Relaxed point defects in CSi (F-43m)

Each is one defect in a periodic cell, named by the atoms that it adds and removes. Nearby atoms may have rearranged, and its site needn't be the most stable one. Unless it was free, the lattice is the bulk crystal's, which may come from another functional.

One interstitial H atom (C36HSi36, charge +1), loosely relaxed in r2SCAN:
73
Lattice="0 -4.3563 8.7126 8.7126 0 4.3563 -4.3563 8.7126 0" pbc="T T T"
Si 1.105 1.106 1.108
Si -1.089 3.279 1.089
C 2.167 -0.007 2.168
C -0.006 2.169 2.168
C -2.174 4.359 2.181
C 2.179 4.358 2.179
C 0.005 6.538 2.183
Si 1.091 -1.092 3.278
Si -1.09 1.091 3.275
Si 3.264 1.093 3.266
Si 1.094 3.267 3.267
Si -1.087 5.447 3.269
Si 3.27 5.436 3.273
Si 1.078 7.629 3.274
C 0.003 0.004 4.355
C 4.352 0.004 4.358
C -2.177 2.179 4.356
C 2.179 2.179 4.354
C 6.528 2.194 4.361
C 0.004 4.356 4.351
C 4.356 4.359 4.36
C -2.174 6.537 4.359
C 2.183 6.541 4.368
Si 3.266 -1.088 5.449
Si 1.093 1.09 5.445
Si 5.437 1.093 5.446
Si -1.076 3.261 5.436
Si 3.266 3.267 5.448
Si -3.263 5.445 5.438
Si 1.085 5.438 5.45
Si 5.448 5.439 5.448
Si 3.226 7.58 5.542
C 0.009 -2.162 6.524
C 4.356 -2.177 6.536
C 2.182 0.003 6.536
C 6.525 0.007 6.549
C 0.005 2.177 6.534
C 4.358 2.181 6.537
C -2.162 4.36 6.524
C 2.178 4.355 6.537
C 4.363 6.524 6.552
Si 1.093 -1.079 7.621
Si 5.434 -1.094 7.634
Si -1.076 1.081 7.62
Si 3.267 1.092 7.625
Si -3.179 3.227 7.584
Si 1.091 3.265 7.625
Si 5.448 3.267 7.623
Si -1.08 5.443 7.622
Si 3.263 5.433 7.635
C 2.167 -2.191 8.705
C 6.534 -2.178 8.715
C 0.007 0.001 8.714
C 4.35 -0.001 8.716
C -2.162 2.169 8.719
C 2.181 2.181 8.717
C 0.002 4.356 8.714
C 4.361 4.355 8.715
Si 5.439 -3.266 9.799
Si 3.265 -1.09 9.805
Si 7.621 -1.079 9.79
Si 1.092 1.093 9.804
Si 5.446 1.084 9.798
Si -1.079 3.265 9.803
Si 3.272 3.27 9.794
C 4.354 -2.177 10.891
C 6.536 0.002 10.889
C 4.365 2.183 10.897
C 2.184 4.366 10.898
Si 7.586 -3.174 11.937
Si 5.436 -1.078 11.976
H 3.652 3.695 12.427
C 4.334 4.329 13.039

One interstitial H atom (C36HSi36, charge -1), loosely relaxed in r2SCAN:
73
Lattice="0 -4.3563 8.7126 8.7126 0 4.3563 -4.3563 8.7126 0" pbc="T T T"
Si 1.129 1.047 1.046
Si -1.083 3.263 1.093
C 2.176 0.004 2.237
C 0.012 2.168 2.166
C -2.178 4.354 2.186
C 2.178 4.371 2.184
C -0.018 6.552 2.165
Si 1.087 -1.084 3.28
Si -1.086 1.092 3.259
Si 3.265 1.09 3.283
Si 1.087 3.267 3.257
Si -1.09 5.456 3.263
Si 3.268 5.459 3.268
Si 1.077 7.624 3.263
C 0.002 4.359 4.348
C -0.008 0.006 4.364
C 4.358 0.002 4.366
C 8.652 0.004 4.36
C 2.175 2.189 4.361
C 6.526 2.188 4.359
C 4.348 4.36 4.357
C -2.182 6.539 4.359
C 2.166 6.535 4.358
Si 1.085 1.096 5.444
Si 5.444 1.09 5.449
Si -1.091 3.274 5.431
Si 3.264 3.273 5.443
Si -3.271 5.446 5.437
Si 5.444 5.436 5.448
Si 3.248 7.626 5.446
Si 3.266 -1.095 5.456
Si 1.074 5.449 5.45
C -0.005 -2.175 6.536
C 2.174 0.009 6.53
C 6.524 0 6.544
C -0.004 2.184 6.536
C 4.354 2.184 6.537
C -2.181 4.36 6.481
C 2.179 4.36 6.529
C 4.353 6.539 6.536
C 4.338 -2.191 6.551
Si 1.087 -1.076 7.626
Si 5.43 -1.094 7.626
Si -1.094 1.082 7.627
Si 3.267 1.088 7.625
Si 1.099 3.27 7.627
Si 5.446 3.269 7.628
Si 3.261 5.449 7.622
Si -3.227 3.317 7.671
Si -1.138 5.403 7.671
C 6.535 -2.171 8.714
C 2.176 -2.119 8.716
C -0.002 0.004 8.714
C 4.361 0.01 8.718
C -2.182 2.128 8.716
C 2.183 2.177 8.715
C 6.535 2.176 8.709
H -2.182 4.361 8.714
C 0.054 4.359 8.714
C 4.346 4.36 8.708
Si 5.451 -3.267 9.801
Si 3.263 -1.071 9.804
Si 7.617 -1.084 9.803
Si 1.079 1.1 9.805
Si 5.442 1.101 9.81
Si -1.137 3.316 9.76
Si 3.272 3.268 9.811
C 4.352 -2.175 10.893
C 6.53 0.002 10.889
C 4.369 2.195 10.907
C 2.174 4.359 10.893
Si 7.609 -3.266 11.985
Si 5.439 -1.083 11.981

One interstitial H atom (C72HSi72, atomic moments summing to 0.5 μB), relaxed in r2SCAN:
145
Lattice="-8.7126 -6.5344 6.5344 -8.7126 -6.5344 -6.5344 8.7126 -6.5344 6.5344" pbc="T T T"
C -6.536 -6.536 -4.328
Si -7.628 -7.628 -3.258
Si -5.444 -5.442 -3.259
C -10.891 -8.713 -2.177
C -6.534 -8.717 -2.176
C -4.355 -6.535 -2.177
Si -11.98 -9.801 -1.089
Si -7.624 -9.804 -1.087
Si -3.268 -9.801 -1.09
Si -9.803 -7.625 -1.087
Si -5.446 -7.624 -1.089
Si -3.267 -5.445 -1.089
H -15.242 -13.068 0.002
C -10.889 -10.887 0
C -6.534 -10.893 0
C -2.18 -10.889 -0.001
C -8.711 -8.712 0.001
C -4.357 -8.713 -0.001
C -0.004 -8.711 0
C -6.534 -6.535 0
C -2.178 -6.534 -0.001
C -4.357 -4.356 -0.001
C -0.002 -4.358 -0.001
C -2.18 -2.182 0
Si -11.972 -11.976 1.093
Si -7.625 -11.98 1.089
Si -3.266 -11.98 1.089
Si 1.09 -11.983 1.087
Si -9.8 -9.8 1.09
Si -5.445 -9.804 1.087
Si -1.089 -9.803 1.089
Si -7.623 -7.624 1.089
Si -3.266 -7.624 1.087
Si 1.089 -7.624 1.089
Si -5.445 -5.445 1.089
Si -1.09 -5.446 1.089
Si -3.269 -3.269 1.089
Si 1.086 -3.275 1.092
Si -1.098 -1.093 1.093
C -10.889 -13.069 2.182
C -6.535 -13.069 2.177
C -2.181 -13.07 2.182
C -13.069 -10.89 2.179
C -8.713 -10.891 2.178
C -4.356 -10.892 2.177
C -0.002 -10.891 2.179
C -10.891 -8.712 2.178
C -6.533 -8.716 2.176
C -2.178 -8.713 2.177
C 2.177 -8.711 2.182
C -4.353 -6.534 2.174
C 0.001 -6.534 2.177
C -2.178 -4.357 2.177
C 2.178 -4.359 2.181
C -0.001 -2.18 2.179
Si -11.981 -14.159 3.267
Si -7.624 -14.157 3.265
Si -3.269 -14.159 3.27
Si -9.801 -11.979 3.269
Si -5.445 -11.981 3.265
Si -1.09 -11.981 3.268
Si -11.979 -9.801 3.268
Si -7.623 -9.802 3.266
Si -3.266 -9.803 3.265
Si 1.087 -9.802 3.267
Si -9.801 -7.624 3.266
Si -5.44 -7.626 3.258
Si -1.088 -7.624 3.265
Si 3.267 -7.623 3.269
Si -3.267 -5.444 3.266
Si 1.089 -5.447 3.269
Si -1.09 -3.269 3.269
Si 3.268 -3.268 3.268
C -6.533 -6.535 4.328
C -10.891 -15.247 4.356
C -6.536 -15.245 4.353
C -8.712 -13.069 4.357
C -4.358 -13.069 4.357
C -0.003 -13.069 4.359
C -10.891 -10.891 4.357
C -6.534 -10.892 4.353
C -2.178 -10.891 4.357
C 2.177 -10.887 4.359
C -8.713 -8.714 4.355
C -4.354 -8.713 4.355
C -0.001 -8.712 4.356
C 4.357 -8.712 4.357
C -2.175 -6.534 4.352
C 2.178 -6.535 4.358
C -4.356 -4.356 4.356
C 0 -4.357 4.357
C 4.357 -4.357 4.356
Si -7.628 -16.329 5.442
Si -9.803 -14.157 5.444
Si -5.446 -14.159 5.445
Si -7.623 -11.979 5.445
Si -3.266 -11.982 5.445
Si 1.089 -11.98 5.445
Si -9.802 -9.802 5.444
Si -5.44 -9.81 5.441
Si -1.088 -9.803 5.445
Si 3.267 -9.8 5.447
Si -7.621 -7.621 5.446
Si -3.259 -7.626 5.441
Si 1.088 -7.623 5.445
Si 5.447 -7.624 5.445
Si -5.448 -5.447 5.447
Si -1.09 -5.445 5.446
Si 3.268 -5.446 5.446
C -6.536 -17.398 6.535
C -4.354 -15.245 6.535
C -6.535 -13.069 6.534
C -2.178 -13.069 6.535
C -4.353 -10.893 6.535
C 0.001 -10.891 6.534
C -6.534 -8.74 6.533
C -2.177 -8.715 6.534
C 2.178 -8.71 6.534
C -4.329 -6.534 6.534
C -0.002 -6.534 6.534
C 4.358 -6.535 6.534
C 8.685 -6.536 6.534
Si -5.443 -16.328 7.627
Si -3.266 -14.157 7.624
Si -5.446 -11.98 7.623
Si -1.089 -11.98 7.622
Si -3.267 -9.802 7.624
Si 1.089 -9.799 7.622
Si -5.448 -7.621 7.621
Si -1.091 -7.623 7.623
Si 3.268 -7.623 7.623
C -4.358 -13.069 8.712
C -0.001 -13.068 8.711
C -2.178 -10.891 8.712
C 2.179 -10.887 8.71
C -4.357 -8.714 8.712
C -0.001 -8.712 8.711
C 4.357 -8.712 8.712
Si -3.268 -11.98 9.8
Si 1.087 -11.975 9.794
Si -1.091 -9.8 9.8
Si 3.268 -9.801 9.802
C -2.18 -13.07 10.887
C -0.002 -10.89 10.889
Si -1.097 -11.978 11.976
